Relaxed structures: I4/mmm Rb2HgO2(001) on I4/mcm TlInSe2(211)

8 cells of Rb2HgO2(001) on 2 of TlInSe2(211), with [110] along [11-3]; the film is strained by +3.1% and +1.6% in the plane and −0.9% along its normal. The learned potential PET-MAD placed the film on the substrate, for up to three pairs of terminations. DFT then relaxed up to 6 Å on each side of the interface, with the rest of the substrate held and the rest of the film rigid, and the same atoms of each slab alone.

The interface (24 Hg, 28 In, 48 O, 48 Rb, 56 Se and 28 Tl atoms), relaxed in r2SCAN+rVV10:
232
Lattice="5.3095 10.5094 0 -8.0096 10.5094 0 0 0 56" pbc="T T F"
Tl -1.593 9.832 7.001
Tl -2.943 20.341 7.001
Se -5.129 14.759 7.241
Se 1.531 14.759 7.241
Se -0.194 7.074 7.546
Se -1.545 17.583 7.546
Se -5.212 10.318 7.667
Se 1.447 10.318 7.667
In -1.359 4.916 7.795
In -2.708 15.426 7.795
Se -0.392 2.559 8.314
Se -1.742 13.068 8.314
Tl -3.932 7.492 8.43
Tl 2.728 7.492 8.43
In -4.32 12.62 8.468
In 2.34 12.62 8.468
Tl 1.444 4.854 10.127
Tl 0.094 15.363 10.127
In -6.057 10.204 10.15
In 0.603 10.204 10.15
Se -1.97 9.804 10.363
Se 4.69 9.804 10.363
Se -2.015 5.405 10.822
Se -3.366 15.914 10.822
Se -5.139 12.489 10.982
Se 1.52 12.489 10.982
Se -5.221 8.089 11.45
Se 1.438 8.089 11.45
Tl -0.465 2.449 11.685
In -1.14 7.704 11.685
Tl -1.815 12.959 11.685
In -2.49 18.213 11.685
In -2.91 5.234 13.282
Tl -3.585 10.488 13.282
Tl 3.075 10.488 13.282
In -4.26 15.743 13.282
Se 1.167 4.856 13.526
Se -0.183 15.366 13.526
Se -6.915 10.962 14.014
Se -0.255 10.962 14.014
Se -2.025 7.545 14.147
Se -3.375 18.054 14.147
Se -2.097 3.141 14.635
Se -3.447 13.65 14.635
Tl -5.355 8.018 14.879
Tl 1.305 8.018 14.879
In -6.03 13.273 14.879
In 0.63 13.273 14.879
Tl -0.465 5.548 16.477
In -7.8 10.802 16.477
In -1.14 10.802 16.477
Tl -1.815 16.057 16.477
Se -3.723 10.425 16.721
Se 2.937 10.425 16.721
Se -3.795 6.021 17.209
Se 2.865 6.021 17.209
Se 1.095 2.604 17.342
Se -0.255 13.114 17.342
Se -0.327 8.709 17.83
Se -1.677 19.219 17.83
Tl -2.235 3.077 18.074
In -2.91 8.332 18.074
In 3.749 8.332 18.074
Tl -3.585 13.587 18.074
In 1.98 5.862 19.671
Tl -5.355 11.116 19.671
Tl 1.305 11.116 19.671
In 0.63 16.371 19.671
Se -0.603 5.484 19.915
Se -1.953 15.994 19.915
Se -0.675 1.08 20.403
Se -2.025 11.59 20.403
Se -3.795 8.173 20.536
Se 2.865 8.173 20.536
Se -5.217 14.278 21.024
Se 1.443 14.278 21.024
In 0.21 3.391 21.268
Tl -0.465 8.646 21.268
In -1.14 13.901 21.268
Tl -1.815 19.156 21.268
In -2.946 11.347 22.846
Tl -2.377 6.04 22.92
In 3.764 11.39 22.881
Tl -3.543 16.796 22.975
Se -5.517 11.013 23.117
Se 1.194 11.009 23.21
Se 1.034 6.722 23.622
Se -0.264 17.146 23.622
Se -0.641 3.209 23.722
Se -2.015 13.614 23.739
Se -2.107 9.26 24.179
Se 4.615 9.35 24.273
Tl -5.608 14.423 24.276
In -4.684 8.929 24.475
In 2.059 8.954 24.615
Tl 1.449 14.017 24.771
Tl -6.887 11.823 25.953
In 0.137 6.51 26.07
Tl -0.665 11.278 26.137
In -1.121 16.98 26.111
Se -3.708 16.619 26.292
In -2.854 14.177 26.363
Se -2.378 5.991 26.585
Se -5.554 8.765 26.936
Se 2.947 12.31 26.935
Se 1.15 8.736 27.048
Se -3.836 12.035 27.111
Se -0.443 14.725 27.203
Se 1.109 4.472 27.342
In -1.39 3.907 27.952
Tl -2.627 8.659 27.983
Tl 4.567 10.072 28.081
Rb 3.519 7.344 29.787
Rb -6.365 13.02 29.907
O -1.772 4.205 29.975
Rb -0.072 6.75 29.968
Rb -2.851 14.483 30.039
Rb 0.834 15.995 29.975
Rb -1.464 10.92 30.144
Rb 2.101 11.839 30.135
Rb -5.633 9.292 30.244
O -2.909 7.999 30.338
O 5.018 10.837 30.327
O 1.096 9.223 30.606
O -1.777 17.245 30.577
O 2.318 5.09 30.669
O -4.052 11.763 30.696
O -0.245 13.397 30.665
Hg -1.569 4.034 31.975
Hg -2.888 7.981 32.325
Hg 5.002 10.684 32.311
Hg -1.676 17.18 32.528
Hg 2.365 5.222 32.611
Hg 1.088 9.235 32.558
Hg -4.182 11.84 32.635
Hg -0.241 13.308 32.611
O -1.528 3.97 33.925
O -2.898 7.952 34.294
O 5.038 10.569 34.275
O 1.072 9.26 34.527
O -1.566 17.128 34.495
O 2.391 5.334 34.57
O -4.298 11.903 34.589
O -0.232 13.211 34.569
Rb 1.088 2.696 34.808
Rb -0.251 6.637 34.808
Rb 3.743 7.951 34.808
Rb -5.583 9.264 34.808
Rb -1.59 10.578 34.808
Rb 2.404 11.892 34.808
Rb -2.928 14.519 34.808
Rb 1.065 15.833 34.808
Rb -1.579 4.01 37.169
Rb 2.415 5.323 37.169
Rb -2.917 7.951 37.169
Rb 1.076 9.264 37.169
Rb 5.069 10.578 37.169
Rb -4.256 11.892 37.169
Rb -0.263 13.205 37.169
Rb -1.601 17.146 37.169
O 1.086 2.695 37.537
O -0.253 6.636 37.537
O 3.741 7.95 37.537
O -5.585 9.264 37.537
O -1.591 10.577 37.537
O 2.402 11.891 37.537
O -2.93 14.518 37.537
O 1.064 15.832 37.537
Hg 1.086 2.695 39.521
Hg -0.253 6.636 39.521
Hg 3.74 7.95 39.521
Hg -5.585 9.263 39.521
Hg -1.592 10.577 39.521
Hg 2.402 11.891 39.521
Hg -2.93 14.518 39.521
Hg 1.063 15.832 39.521
O 1.086 2.694 41.505
O -0.253 6.635 41.505
O 3.741 7.948 41.505
O -5.585 9.262 41.505
O -1.592 10.576 41.505
O 2.402 11.89 41.505
O -2.93 14.517 41.505
O 1.063 15.831 41.505
Rb -1.578 4.009 41.871
Rb 2.415 5.323 41.871
Rb -2.917 7.95 41.871
Rb 1.076 9.264 41.871
Rb 5.07 10.578 41.871
Rb -4.256 11.892 41.871
Rb -0.262 13.205 41.871
Rb -1.601 17.146 41.871
Rb 1.087 2.696 44.233
Rb -0.251 6.637 44.233
Rb 3.742 7.951 44.233
Rb -5.583 9.264 44.233
Rb -1.59 10.578 44.233
Rb 2.403 11.892 44.233
Rb -2.929 14.519 44.233
Rb 1.065 15.833 44.233
O -1.58 4.009 44.601
O 2.414 5.323 44.601
O -2.919 7.95 44.601
O 1.075 9.264 44.601
O 5.068 10.577 44.601
O -4.257 11.891 44.601
O -0.264 13.205 44.601
O -1.603 17.146 44.601
Hg -1.578 4.013 46.569
Hg 2.415 5.327 46.569
Hg -2.917 7.954 46.569
Hg 1.077 9.268 46.569
Hg 5.07 10.582 46.569
Hg -4.256 11.895 46.569
Hg -0.262 13.209 46.569
Hg -1.601 17.15 46.569
O -1.575 4.016 48.539
O 2.419 5.33 48.539
O -2.914 7.958 48.539
O 1.08 9.271 48.539
O 5.073 10.585 48.539
O -4.252 11.899 48.539
O -0.259 13.212 48.539
O -1.598 17.153 48.539
Rb 1.09 2.701 48.976
Rb -0.249 6.642 48.976
Rb 3.745 7.956 48.976
Rb -5.581 9.269 48.976
Rb -1.587 10.583 48.976
Rb 2.406 11.897 48.976
Rb -2.926 14.524 48.976
Rb 1.067 15.838 48.976

The strained slab of I4/mmm Rb2HgO2(001) alone (24 Hg, 48 O and 48 Rb atoms), relaxed in r2SCAN+rVV10:
120
Lattice="5.3095 10.5094 0 -8.0096 10.5094 0 0 0 32" pbc="T T F"
Rb 1.091 2.705 6.611
Rb -0.249 6.646 6.612
Rb 3.744 7.958 6.611
Rb -5.582 9.272 6.611
Rb -1.59 10.587 6.611
Rb 2.407 11.9 6.611
Rb -2.924 14.528 6.611
Rb 1.068 15.842 6.611
O -1.575 4.021 6.986
O 2.418 5.335 6.986
O -2.914 7.963 6.986
O 1.08 9.276 6.985
O 5.074 10.59 6.985
O -4.252 11.903 6.986
O -0.261 13.219 6.986
O -1.598 17.159 6.985
Hg -1.579 4.013 8.952
Hg 2.414 5.327 8.953
Hg -2.919 7.955 8.952
Hg 1.075 9.268 8.952
Hg 5.069 10.582 8.952
Hg -4.256 11.895 8.952
Hg -0.264 13.21 8.952
Hg -1.603 17.15 8.952
O -1.584 4.006 10.918
O 2.409 5.319 10.919
O -2.923 7.947 10.918
O 1.07 9.26 10.918
O 5.064 10.574 10.918
O -4.261 11.887 10.919
O -0.268 13.201 10.919
O -1.608 17.142 10.918
Rb 1.085 2.693 11.292
Rb -0.254 6.634 11.292
Rb 3.74 7.948 11.292
Rb -5.586 9.261 11.292
Rb -1.593 10.575 11.292
Rb 2.401 11.889 11.292
Rb -2.931 14.516 11.292
Rb 1.062 15.83 11.292
Rb -1.582 4.007 13.654
Rb 2.412 5.32 13.654
Rb -2.92 7.948 13.654
Rb 1.073 9.261 13.654
Rb 5.066 10.575 13.654
Rb -4.259 11.889 13.654
Rb -0.266 13.202 13.654
Rb -1.604 17.143 13.654
O 1.083 2.692 14.022
O -0.255 6.633 14.022
O 3.738 7.947 14.022
O -5.588 9.261 14.022
O -1.594 10.574 14.022
O 2.399 11.888 14.022
O -2.933 14.515 14.022
O 1.061 15.829 14.022
Hg 1.083 2.692 16.006
Hg -0.256 6.633 16.006
Hg 3.737 7.947 16.006
Hg -5.588 9.26 16.006
Hg -1.595 10.574 16.006
Hg 2.399 11.888 16.006
Hg -2.933 14.515 16.006
Hg 1.06 15.829 16.006
O 1.083 2.691 17.989
O -0.256 6.632 17.989
O 3.738 7.945 17.989
O -5.588 9.259 17.989
O -1.595 10.573 17.989
O 2.399 11.887 17.989
O -2.933 14.514 17.989
O 1.06 15.828 17.989
Rb -1.581 4.006 18.356
Rb 2.412 5.32 18.356
Rb -2.92 7.948 18.356
Rb 1.073 9.261 18.356
Rb 5.067 10.575 18.356
Rb -4.259 11.889 18.356
Rb -0.265 13.202 18.356
Rb -1.604 17.143 18.356
Rb 1.084 2.693 20.718
Rb -0.254 6.634 20.718
Rb 3.739 7.948 20.718
Rb -5.587 9.261 20.718
Rb -1.593 10.575 20.718
Rb 2.4 11.889 20.718
Rb -2.932 14.516 20.718
Rb 1.062 15.83 20.718
O -1.583 4.006 21.086
O 2.411 5.32 21.086
O -2.922 7.947 21.086
O 1.072 9.261 21.086
O 5.065 10.574 21.086
O -4.26 11.888 21.086
O -0.267 13.202 21.086
O -1.606 17.143 21.086
Hg -1.581 4.01 23.054
Hg 2.412 5.324 23.054
Hg -2.92 7.951 23.054
Hg 1.074 9.265 23.054
Hg 5.067 10.579 23.054
Hg -4.259 11.892 23.054
Hg -0.265 13.206 23.054
Hg -1.604 17.147 23.054
O -1.578 4.013 25.024
O 2.416 5.327 25.024
O -2.917 7.955 25.024
O 1.077 9.268 25.024
O 5.07 10.582 25.024
O -4.255 11.896 25.024
O -0.262 13.209 25.024
O -1.601 17.15 25.024
Rb 1.087 2.698 25.46
Rb -0.252 6.639 25.46
Rb 3.742 7.953 25.46
Rb -5.584 9.266 25.46
Rb -1.59 10.58 25.46
Rb 2.403 11.894 25.46
Rb -2.929 14.521 25.46
Rb 1.064 15.835 25.46
